Relaxed structures from a DFT study of a Ge dangling bond (backed by three Ge) near the interface of GeO2 on Ge(111)

They can include metastable forms and reference structures, such as a clean host or a free molecule. Learned potentials proposed many of the starting structures, and made any amorphous part.

A periodic cell (Ge238H7O128, net moment 1 μB), relaxed in HSE06:
373
Lattice="10.0349 10.4286 0 -14.0489 10.4286 0 0.332 0.7601 27.855" pbc="T T T"
Ge -9.852 10.627 0.806
Ge 2.191 10.627 0.803
Ge -7.863 14.108 0.823
Ge 4.177 14.105 0.823
Ge 2.096 3.615 0.944
Ge -7.94 7.211 0.879
Ge 4.103 7.212 0.877
Ge -0.129 0.288 0.996
Ge -0.012 7.143 0.988
Ge -2.135 10.718 0.998
Ge 0.087 14.044 0.954
Ge -2.02 17.573 0.992
Ge -1.945 3.743 1.137
Ge -3.952 14.171 1.14
Ge -3.87 7.262 1.223
Ge -5.915 10.657 1.185
Ge 6.127 10.655 1.183
Ge -5.877 17.691 1.225
Ge 0.027 9.55 1.488
Ge -12.015 9.55 1.493
Ge -5.943 6.023 1.629
Ge 2.097 6.013 1.606
Ge -9.888 12.948 1.64
Ge 2.153 12.947 1.641
Ge 0.088 16.443 1.612
Ge -7.949 16.453 1.63
Ge 0.075 2.569 1.832
Ge -7.953 9.462 1.806
Ge 4.089 9.462 1.805
Ge -1.934 12.998 1.839
Ge -5.949 12.997 1.869
Ge 6.093 12.996 1.866
Ge -1.93 6.024 1.993
Ge -3.937 16.452 1.997
Ge -3.956 9.522 2.063
Ge 8.085 9.522 2.064
Ge -5.941 6.012 4.126
Ge 2.082 6.017 4.1
Ge -11.969 9.527 4.061
Ge 0.071 9.528 4.056
Ge -9.922 12.962 4.131
Ge 2.119 12.961 4.131
Ge -7.948 16.441 4.128
Ge 0.074 16.446 4.105
Ge -7.946 9.499 4.249
Ge 4.096 9.498 4.247
Ge 0.093 2.557 4.268
Ge -5.952 13.008 4.302
Ge -1.916 12.986 4.274
Ge 6.09 13.008 4.299
Ge -1.921 6.017 4.399
Ge -3.929 16.445 4.402
Ge -3.933 9.51 4.45
Ge 8.109 9.51 4.45
Ge 4.09 4.863 4.948
Ge 2.082 15.291 4.947
Ge -9.984 8.339 4.971
Ge 2.057 8.339 4.964
Ge -11.932 11.815 4.997
Ge 0.109 11.814 4.997
Ge -3.978 4.894 5.105
Ge 0.129 4.871 5.072
Ge -5.966 8.299 5.075
Ge 6.077 8.299 5.075
Ge -1.876 8.367 5.103
Ge -7.951 11.822 5.054
Ge 4.091 11.822 5.052
Ge -3.933 11.863 5.111
Ge 8.11 11.864 5.106
Ge -5.985 15.322 5.109
Ge -1.88 15.299 5.077
Ge -3.883 18.795 5.105
Ge 4.081 4.862 7.416
Ge 2.073 15.29 7.415
Ge 0.118 4.862 7.513
Ge -9.974 8.336 7.459
Ge -5.967 8.314 7.523
Ge 2.066 8.338 7.451
Ge 6.076 8.313 7.523
Ge -11.943 11.818 7.476
Ge -7.946 11.833 7.501
Ge 0.098 11.818 7.476
Ge 4.096 11.832 7.498
Ge -3.936 11.858 7.54
Ge 8.107 11.858 7.534
Ge -1.891 15.29 7.519
Ge -3.976 4.892 7.551
Ge -1.906 8.354 7.561
Ge -5.984 15.32 7.555
Ge -3.913 18.782 7.563
Ge 0.081 0.262 8.317
Ge 2.124 3.706 8.331
Ge -1.93 3.76 8.3
Ge -7.98 7.152 8.303
Ge 0.097 7.168 8.333
Ge 4.059 7.154 8.297
Ge -9.939 10.66 8.286
Ge -5.937 10.654 8.29
Ge -1.926 10.69 8.319
Ge 2.103 10.661 8.282
Ge 6.106 10.652 8.285
Ge 0.116 14.135 8.332
Ge -8 14.151 8.329
Ge -3.94 14.188 8.308
Ge 4.042 14.151 8.325
Ge -1.912 17.595 8.34
Ge -3.948 7.206 8.377
Ge -5.954 17.633 8.381
Ge -1.943 3.77 10.734
Ge -9.915 10.663 10.734
Ge -5.926 10.655 10.737
Ge 2.125 10.666 10.729
Ge 6.118 10.656 10.729
Ge -3.954 14.198 10.747
Ge 2.132 3.721 10.807
Ge -7.971 7.137 10.77
Ge 4.065 7.142 10.763
Ge 0.092 7.154 10.777
Ge -1.932 10.701 10.767
Ge 10.11 10.701 10.765
Ge -8.023 14.147 10.79
Ge 0.124 14.15 10.807
Ge 4.02 14.147 10.782
Ge -1.918 17.579 10.786
Ge -3.973 7.2 10.854
Ge -5.98 17.627 10.861
Ge -11.941 9.506 11.43
Ge 0.103 9.508 11.431
Ge 6.07 13.003 11.436
Ge 0.072 2.623 11.522
Ge -7.916 9.461 11.516
Ge 4.124 9.466 11.509
Ge -5.975 13.005 11.452
Ge -1.935 13.052 11.525
Ge -1.938 6.064 11.633
Ge -3.926 9.539 11.645
Ge 8.116 9.539 11.643
Ge -5.992 6.007 11.698
Ge 2.084 6.031 11.704
Ge -9.963 12.927 11.717
Ge 2.079 12.929 11.713
Ge -8.003 16.44 11.694
Ge -3.953 16.487 11.654
Ge 0.078 16.458 11.707
Ge -11.947 9.482 13.822
Ge 0.1 9.482 13.824
Ge 6.063 13.032 13.837
Ge -7.871 9.435 13.949
Ge 4.168 9.447 13.941
Ge -5.987 13.042 13.868
Ge 0.067 2.658 13.952
Ge -1.939 13.085 13.955
Ge -1.985 6.048 14.094
Ge -3.918 9.557 14.129
Ge 8.124 9.553 14.126
Ge -4.005 16.467 14.136
Ge -6.028 5.942 14.205
Ge 2.024 6.07 14.208
Ge -9.98 12.854 14.242
Ge 2.06 12.862 14.236
Ge -8.047 16.377 14.208
Ge 0.017 16.5 14.211
Ge -12.133 11.719 14.735
Ge -0.088 11.719 14.734
Ge 4.22 11.727 14.745
Ge -3.976 11.97 14.671
Ge 8.066 11.965 14.662
Ge -3.958 4.823 14.812
Ge -1.847 8.405 14.771
Ge -9.942 8.491 14.784
Ge 2.107 8.49 14.784
Ge -7.82 11.713 14.755
Ge -3.856 18.83 14.776
Ge -5.88 8.298 14.891
Ge 6.151 8.309 14.883
Ge -5.994 15.258 14.874
Ge 3.938 4.739 15.034
Ge -0.009 4.914 14.954
Ge 1.935 15.172 15.035
Ge -2.012 15.338 14.963
H -3.808 4.652 16.319
O -7.199 11.183 16.348
O 4.85 11.223 16.341
O -4.113 12.573 16.348
O 7.928 12.566 16.338
O -12.778 11.491 16.392
O -0.731 11.488 16.392
O -1.425 8.594 16.508
O -9.953 9.047 16.5
O 2.118 9.047 16.499
O -3.429 19.025 16.512
O -5.587 8.283 16.665
O 6.415 8.32 16.661
O 3.747 4.321 16.759
O 1.737 14.759 16.759
O -8.032 7.21 17.296
O 3.996 7.167 17.315
Ge -1.292 10.121 17.333
Ge -3.301 20.552 17.334
Ge 0.219 5.287 17.395
O 1.299 6.656 17.411
Ge -1.774 15.709 17.401
O -0.664 17.054 17.412
O -7.732 16.061 17.632
O -5.769 5.618 17.706
Ge -6.383 7.248 17.82
Ge 5.655 7.244 17.803
Ge -9.581 7.881 17.75
Ge 2.457 7.873 17.752
O -2.91 10.468 17.899
O 9.127 10.465 17.897
Ge -3.867 11.924 17.93
Ge 8.17 11.922 17.922
Ge -7.051 11.708 17.987
Ge 4.983 11.708 17.992
O -7.708 13.321 17.994
O 4.307 13.31 18.055
Ge 2.924 3.865 18.207
O 1.198 4.038 18.165
Ge 0.922 14.292 18.208
O -0.806 14.451 18.171
O -1.14 5.843 18.343
O -3.11 16.293 18.363
O -10.83 12.604 18.512
O 1.22 12.601 18.506
O -12.173 10.002 18.625
O -0.126 9.999 18.623
O -5.436 11.63 18.622
O 6.602 11.636 18.619
Ge -7.208 14.807 18.726
O -0.996 2.714 18.807
O -3.003 13.145 18.819
Ge 4.811 14.795 18.789
O -5.478 14.86 18.824
O -3.494 4.42 18.887
O 4.091 10.537 18.888
O -7.962 10.579 18.912
O -3.454 7.223 19.308
O -5.44 17.654 19.31
Ge -2.497 5.759 19.405
O -9.57 8.396 19.404
O 2.466 8.386 19.407
Ge -4.49 16.185 19.393
O 3.549 4.841 19.524
O 5.846 7.749 19.452
O -6.206 7.792 19.459
Ge -11.584 11.39 19.517
Ge 0.466 11.388 19.512
O 1.544 15.269 19.526
Ge -8.946 9.862 20.127
Ge 3.101 9.852 20.119
Ge -4.681 7.952 20.314
Ge -6.682 18.37 20.306
Ge -0.269 2.545 20.386
O 7.635 9.649 20.374
O -4.383 9.654 20.386
Ge -2.264 12.976 20.392
O -7.842 14.842 20.352
O 4.18 14.821 20.415
O 1.126 1.52 20.457
O -0.871 11.949 20.456
O -10.302 10.858 20.564
O 1.753 10.859 20.554
Ge -9.488 15.029 20.911
Ge 2.524 15.022 20.936
O 0.273 4.052 21.037
O -1.721 14.482 21.049
O -2.086 5.571 21.073
O -4.101 15.962 21.062
O -3.575 12.321 21.337
O 8.453 12.316 21.325
O 4.033 9.571 21.546
O -8.015 9.576 21.554
O 0.436 6.742 21.704
Ge -4.15 10.731 21.725
Ge 7.875 10.726 21.712
O -1.594 17.177 21.705
Ge -0.579 5.308 21.913
O 4.574 6.013 21.917
O -4.814 7.136 21.857
O -10.006 13.675 21.882
O 1.976 13.669 21.889
Ge -2.594 15.732 21.914
O 2.542 16.439 21.935
O -6.805 17.567 21.857
O 0.227 9.523 22.597
O -2.839 9.977 22.597
O 9.186 9.968 22.582
O -5.635 10.869 22.61
O 6.394 10.869 22.604
O -1.791 19.955 22.591
Ge -6.154 6.644 22.86
Ge 5.901 6.647 22.857
Ge 0.809 7.908 22.926
Ge -1.212 18.341 22.926
Ge -8.16 9.016 23.196
Ge 3.891 9.019 23.191
O -9.554 7.973 23.283
O 2.501 7.971 23.284
H -0.849 4.946 23.35
O -11.934 12.267 23.36
O 0.075 12.253 23.393
H -2.871 15.374 23.351
H -5.466 11.131 23.524
H 6.568 11.13 23.517
Ge -10.625 13.409 23.481
Ge 1.382 13.399 23.497
O -6.798 8.041 23.669
O 5.255 8.044 23.663
Ge -12.002 10.628 23.936
O -5.667 5.425 24.049
Ge 0.034 10.607 23.954
O -7.667 15.856 24.046
O 2.795 4.45 24.187
O 0.761 14.872 24.2
O -0.105 7.455 24.347
Ge -2.888 9.794 24.306
Ge -4.892 20.232 24.293
O -8.088 10.31 24.37
O 3.956 10.315 24.363
O -2.12 17.893 24.352
O -3.292 8.136 24.563
O -9.397 12.813 24.582
O 2.626 12.808 24.582
O -5.268 18.57 24.566
O -1.356 10.289 24.925
O -3.368 20.765 24.898
O -4.077 10.882 24.971
O 7.959 10.878 24.966
O -10.764 10.341 25.132
O 1.282 10.327 25.14
Ge -9.265 11.207 25.286
Ge 2.776 11.203 25.284
O -2.082 3.1 25.761
Ge 2.931 5.064 25.808
Ge -5.875 5.476 25.792
Ge 0.418 6.763 25.837
O -4.087 13.533 25.763
Ge 0.91 15.492 25.817
Ge -7.872 15.913 25.791
Ge -1.591 17.2 25.84
O -0.153 5.118 25.918
O -2.834 5.769 25.896
O 2.145 6.612 25.934
O -2.161 15.554 25.92
O -4.841 16.201 25.902
O 0.135 17.046 25.938
Ge -3.56 7.332 26.063
Ge -5.557 17.77 26.063
O 4.524 5.527 26.284
O -5.257 7.024 26.32
O 2.507 15.945 26.286
O -7.257 17.465 26.308
Ge -3.94 11.907 26.373
Ge 8.101 11.901 26.37
Ge -1.707 4.606 26.574
Ge -3.712 15.038 26.577
O -7.219 14.709 26.895
O 4.816 14.7 26.894
O 2.362 3.976 27.041
O -8.904 11.337 26.969
O 3.143 11.338 26.967
O -0.139 7.776 27.117
O 0.341 14.408 27.052
O -2.147 18.212 27.122
O -0.398 1.307 27.183
H -7.626 8.122 27.216
H 4.421 8.124 27.214
O -2.403 11.743 27.186
O -5.35 11.439 27.275
O 6.691 11.433 27.273
O -3.108 8.373 27.365
O -5.111 18.806 27.37

A periodic cell (Ge238H7O128, charge -1), relaxed in HSE06:
373
Lattice="10.0349 10.4286 0 -14.0489 10.4286 0 0.332 0.7601 27.855" pbc="T T T"
Ge -9.849 10.628 0.805
Ge 2.19 10.632 0.801
Ge -7.866 14.108 0.819
Ge 4.175 14.106 0.818
Ge -7.941 7.211 0.878
Ge 4.102 7.212 0.877
Ge -0.127 0.289 0.998
Ge 2.095 3.616 0.953
Ge -0.015 7.145 0.988
Ge -2.135 10.719 0.998
Ge 0.085 14.044 0.957
Ge -2.022 17.574 0.99
Ge -1.945 3.743 1.14
Ge -3.953 14.172 1.139
Ge -3.874 7.263 1.223
Ge -5.916 10.657 1.184
Ge 6.127 10.656 1.183
Ge -5.878 17.692 1.222
Ge -12.013 9.551 1.494
Ge 0.028 9.552 1.49
Ge -5.945 6.022 1.631
Ge 2.094 6.015 1.61
Ge -9.888 12.947 1.643
Ge 2.153 12.949 1.645
Ge 0.086 16.443 1.612
Ge -7.95 16.452 1.63
Ge 0.074 2.569 1.839
Ge -7.952 9.462 1.807
Ge 4.088 9.464 1.803
Ge -1.935 12.997 1.842
Ge -5.951 12.998 1.867
Ge 6.09 12.997 1.865
Ge -1.932 6.026 1.994
Ge -3.939 16.454 1.996
Ge -3.956 9.523 2.063
Ge 8.087 9.523 2.063
Ge -5.941 6.012 4.128
Ge 2.082 6.018 4.103
Ge -11.968 9.527 4.062
Ge 0.073 9.528 4.059
Ge -9.921 12.962 4.134
Ge 2.12 12.963 4.135
Ge -7.947 16.44 4.128
Ge 0.074 16.447 4.105
Ge -7.945 9.498 4.249
Ge 4.096 9.499 4.246
Ge 0.093 2.556 4.273
Ge -5.952 13.009 4.301
Ge -1.917 12.986 4.276
Ge 6.09 13.007 4.299
Ge -1.921 6.018 4.4
Ge 8.111 9.509 4.45
Ge -3.929 16.446 4.402
Ge -3.933 9.51 4.45
Ge 4.09 4.863 4.95
Ge -9.982 8.338 4.973
Ge 2.058 8.339 4.969
Ge -11.931 11.814 5.002
Ge 0.109 11.814 4.999
Ge 2.082 15.293 4.951
Ge -3.978 4.893 5.107
Ge 0.129 4.871 5.075
Ge -5.965 8.299 5.078
Ge 6.077 8.299 5.075
Ge -1.875 8.368 5.104
Ge -7.95 11.821 5.057
Ge 4.091 11.821 5.055
Ge -3.934 11.863 5.115
Ge 8.11 11.863 5.109
Ge -5.985 15.322 5.111
Ge -1.879 15.299 5.079
Ge -3.881 18.795 5.107
Ge 4.085 4.861 7.418
Ge 2.075 15.291 7.419
Ge 0.12 4.861 7.515
Ge -9.973 8.334 7.461
Ge -5.964 8.319 7.527
Ge 2.073 8.336 7.456
Ge 6.079 8.311 7.523
Ge -11.941 11.816 7.481
Ge -7.943 11.834 7.503
Ge 0.1 11.818 7.478
Ge 4.099 11.831 7.502
Ge -3.937 11.859 7.543
Ge 8.109 11.856 7.537
Ge -1.891 15.29 7.52
Ge -3.974 4.891 7.553
Ge -1.904 8.355 7.562
Ge -5.982 15.32 7.556
Ge -3.912 18.779 7.565
Ge 0.083 0.259 8.322
Ge 2.127 3.706 8.333
Ge -1.928 3.758 8.302
Ge -7.976 7.154 8.306
Ge 0.1 7.168 8.334
Ge 4.065 7.151 8.305
Ge 6.109 10.649 8.289
Ge -9.934 10.659 8.288
Ge -5.937 10.656 8.303
Ge -1.925 10.692 8.32
Ge 2.104 10.66 8.285
Ge -7.997 14.15 8.334
Ge 0.117 14.135 8.333
Ge -3.938 14.188 8.314
Ge 4.044 14.15 8.327
Ge -1.909 17.594 8.345
Ge -3.946 7.205 8.377
Ge -5.953 17.633 8.386
Ge -1.939 3.767 10.738
Ge 6.126 10.648 10.734
Ge -9.911 10.665 10.736
Ge 2.132 10.664 10.733
Ge -3.959 14.204 10.749
Ge 2.138 3.718 10.808
Ge -7.969 7.14 10.773
Ge 4.088 7.129 10.772
Ge 0.098 7.154 10.777
Ge -5.926 10.671 10.751
Ge -1.93 10.706 10.768
Ge 10.109 10.694 10.77
Ge -8.01 14.15 10.791
Ge 0.124 14.148 10.809
Ge 4.024 14.145 10.786
Ge -1.928 17.571 10.79
Ge -3.968 7.2 10.854
Ge -5.976 17.613 10.862
Ge -11.935 9.502 11.425
Ge 0.105 9.508 11.43
Ge 6.073 12.998 11.438
Ge 0.078 2.619 11.521
Ge -7.913 9.463 11.526
Ge 4.13 9.458 11.508
Ge -5.971 13.012 11.49
Ge -1.937 13.057 11.527
Ge -1.933 6.064 11.632
Ge -3.925 9.541 11.638
Ge -5.989 6.008 11.698
Ge 2.093 6.032 11.699
Ge 8.118 9.525 11.654
Ge -9.954 12.929 11.715
Ge 2.081 12.929 11.715
Ge -7.99 16.429 11.73
Ge -3.952 16.485 11.681
Ge 0.078 16.46 11.703
Ge -11.954 9.47 13.816
Ge 0.109 9.483 13.823
Ge 6.07 13.025 13.84
Ge 4.194 9.423 13.939
Ge -5.983 13.192 13.899
Ge 0.073 2.649 13.952
Ge -7.867 9.457 13.963
Ge -1.947 13.094 13.957
Ge -1.973 6.05 14.094
Ge 8.131 9.528 14.142
Ge -3.912 9.572 14.118
Ge -4.122 16.404 14.15
Ge -6.024 5.943 14.207
Ge 2.054 6.063 14.201
Ge -9.969 12.857 14.238
Ge 2.068 12.854 14.241
Ge -7.901 16.284 14.237
Ge 0.016 16.5 14.205
Ge -4.009 11.992 14.636
Ge -12.12 11.711 14.723
Ge -0.092 11.724 14.723
Ge 4.23 11.707 14.739
Ge -7.778 11.756 14.719
Ge 8.073 11.947 14.653
Ge -3.95 4.821 14.807
Ge -1.846 8.411 14.763
Ge -9.942 8.492 14.777
Ge 2.12 8.487 14.773
Ge -3.847 18.776 14.759
Ge 0.012 4.916 14.939
Ge 6.164 8.238 14.87
Ge -5.871 8.306 14.877
Ge -2.045 15.373 14.919
Ge 3.995 4.754 15.011
Ge 1.935 15.169 15.033
Ge -5.95 15.211 15.352
H -3.8 4.654 16.315
O -7.21 11.218 16.336
O 4.848 11.202 16.342
O -4.079 12.548 16.336
O 7.927 12.558 16.329
O -12.772 11.477 16.381
O -0.717 11.488 16.388
O -1.426 8.599 16.503
O -10.013 9.009 16.506
O 2.136 9.057 16.488
O -3.409 19 16.498
O 3.735 4.32 16.733
O -5.563 8.291 16.653
O 6.39 8.279 16.661
O 1.747 14.775 16.766
O -8.019 7.25 17.272
Ge -1.279 10.123 17.328
Ge -3.296 20.531 17.31
Ge 0.22 5.299 17.379
O 1.227 6.719 17.449
O 3.963 7.143 17.35
Ge -1.793 15.69 17.368
O -0.606 16.968 17.485
O -5.765 5.633 17.701
O -7.789 16.044 17.736
Ge 5.625 7.238 17.827
Ge -6.375 7.267 17.805
Ge -9.587 7.86 17.751
Ge 2.438 7.892 17.756
O 9.125 10.44 17.866
O -2.885 10.467 17.931
Ge -3.865 11.908 17.919
Ge 8.179 11.901 17.905
Ge -7.055 11.702 17.981
Ge 4.995 11.713 17.982
O 4.329 13.321 18.012
O -7.73 13.303 18.078
O -0.842 14.39 18.109
Ge 2.934 3.868 18.189
O 1.208 4.071 18.169
Ge 0.89 14.304 18.191
O -1.18 5.8 18.298
O -3.12 16.276 18.353
O -10.843 12.601 18.483
O 1.232 12.624 18.52
O -12.187 9.996 18.623
O -0.103 10.007 18.613
O -5.435 11.607 18.604
O 6.612 11.629 18.612
O -0.975 2.687 18.791
O -3.038 13.143 18.826
Ge -7.214 14.79 18.795
Ge 4.794 14.799 18.778
O -3.516 4.416 18.936
O -7.949 10.536 18.884
O 4.093 10.578 18.912
O -5.488 14.842 18.916
O -3.453 7.231 19.297
O -5.459 17.65 19.293
Ge -2.504 5.761 19.398
O -6.205 7.801 19.45
O -9.575 8.383 19.405
O 2.464 8.415 19.41
Ge -4.491 16.193 19.395
O 3.56 4.824 19.523
O 5.83 7.805 19.458
Ge -11.585 11.388 19.497
Ge 0.469 11.402 19.506
O 1.475 15.292 19.524
Ge -8.945 9.854 20.108
Ge 3.098 9.876 20.125
Ge -4.681 7.954 20.304
Ge -6.686 18.38 20.296
Ge -0.256 2.543 20.373
O -4.383 9.655 20.391
O 7.671 9.653 20.377
O -0.88 11.948 20.443
Ge -2.272 12.976 20.381
O -7.848 14.816 20.425
O 4.125 14.806 20.39
O 1.144 1.527 20.461
O -10.294 10.863 20.537
O 1.746 10.877 20.564
Ge -9.507 15.017 20.929
Ge 2.477 15.035 20.915
O 0.273 4.059 21.017
O -1.726 14.488 21.022
O -2.069 5.607 21.065
O -4.077 16.032 21.069
O 8.468 12.323 21.326
O -3.564 12.324 21.358
O -8.021 9.583 21.546
O 4.024 9.591 21.557
O 0.461 6.74 21.707
Ge -4.146 10.733 21.727
Ge 7.898 10.732 21.713
O -1.545 17.172 21.709
O -4.819 7.118 21.838
O -6.817 17.568 21.845
Ge -0.568 5.313 21.901
O 4.551 6.009 21.93
O -10.057 13.67 21.892
O 1.934 13.685 21.878
Ge -2.573 15.743 21.901
O 2.525 16.446 21.926
O 0.23 9.522 22.598
O -2.838 9.969 22.599
O 9.209 9.983 22.592
O -5.633 10.866 22.612
O 6.415 10.867 22.604
O -1.771 19.956 22.597
Ge -6.162 6.641 22.844
Ge 5.892 6.647 22.847
Ge 0.817 7.91 22.928
Ge -1.19 18.341 22.93
Ge -8.148 9.029 23.189
Ge 3.894 9.028 23.196
H -0.843 4.943 23.336
O -9.537 7.982 23.307
O 2.505 7.981 23.303
H -2.844 15.374 23.337
O -11.963 12.259 23.396
O 0.058 12.253 23.397
H -5.467 11.132 23.525
H 6.587 11.128 23.517
Ge -10.655 13.404 23.496
Ge 1.362 13.404 23.489
O 5.257 8.049 23.658
O -6.784 8.05 23.651
O -5.68 5.424 24.038
Ge -12.002 10.612 23.952
Ge 0.031 10.606 23.954
O -7.671 15.861 24.042
O 2.768 4.447 24.198
O 0.742 14.872 24.202
O -0.105 7.456 24.344
Ge -2.887 9.789 24.307
O -2.112 17.893 24.347
Ge -4.89 20.225 24.3
O -8.08 10.324 24.363
O 3.961 10.321 24.374
O -3.292 8.13 24.562
O -9.414 12.815 24.587
O 2.618 12.813 24.562
O -5.29 18.566 24.56
O -1.355 10.279 24.928
O -3.359 20.722 24.921
O -4.074 10.879 24.971
O 7.968 10.881 24.968
O -10.756 10.333 25.142
O 1.282 10.333 25.139
Ge -9.262 11.209 25.286
Ge 2.774 11.215 25.28
O -2.082 3.101 25.762
Ge 2.919 5.066 25.816
Ge -5.882 5.475 25.783
Ge 0.412 6.767 25.838
O -4.09 13.532 25.761
Ge 0.902 15.49 25.819
Ge -7.881 15.911 25.785
Ge -1.596 17.2 25.839
O -0.158 5.122 25.916
O -2.841 5.767 25.901
O 2.138 6.616 25.944
O -2.165 15.554 25.915
O -4.845 16.201 25.899
O 0.13 17.045 25.948
Ge -3.566 7.33 26.063
Ge -5.566 17.766 26.06
O 4.515 5.527 26.277
O -5.265 7.023 26.309
O 2.501 15.945 26.278
O -7.265 17.46 26.312
Ge -3.939 11.906 26.373
Ge 8.104 11.903 26.372
Ge -1.708 4.606 26.578
Ge -3.715 15.038 26.576
O -7.228 14.706 26.888
O 4.809 14.701 26.886
O 2.355 3.977 27.05
O -8.895 11.34 26.969
O 3.136 11.364 26.962
O -0.148 7.779 27.117
O 0.34 14.404 27.054
O -2.155 18.211 27.12
O -0.394 1.314 27.183
H -7.625 8.121 27.216
H 4.417 8.123 27.214
O -2.402 11.745 27.184
O -5.349 11.436 27.273
O 6.694 11.432 27.272
O -3.117 8.374 27.363
O -5.117 18.807 27.363
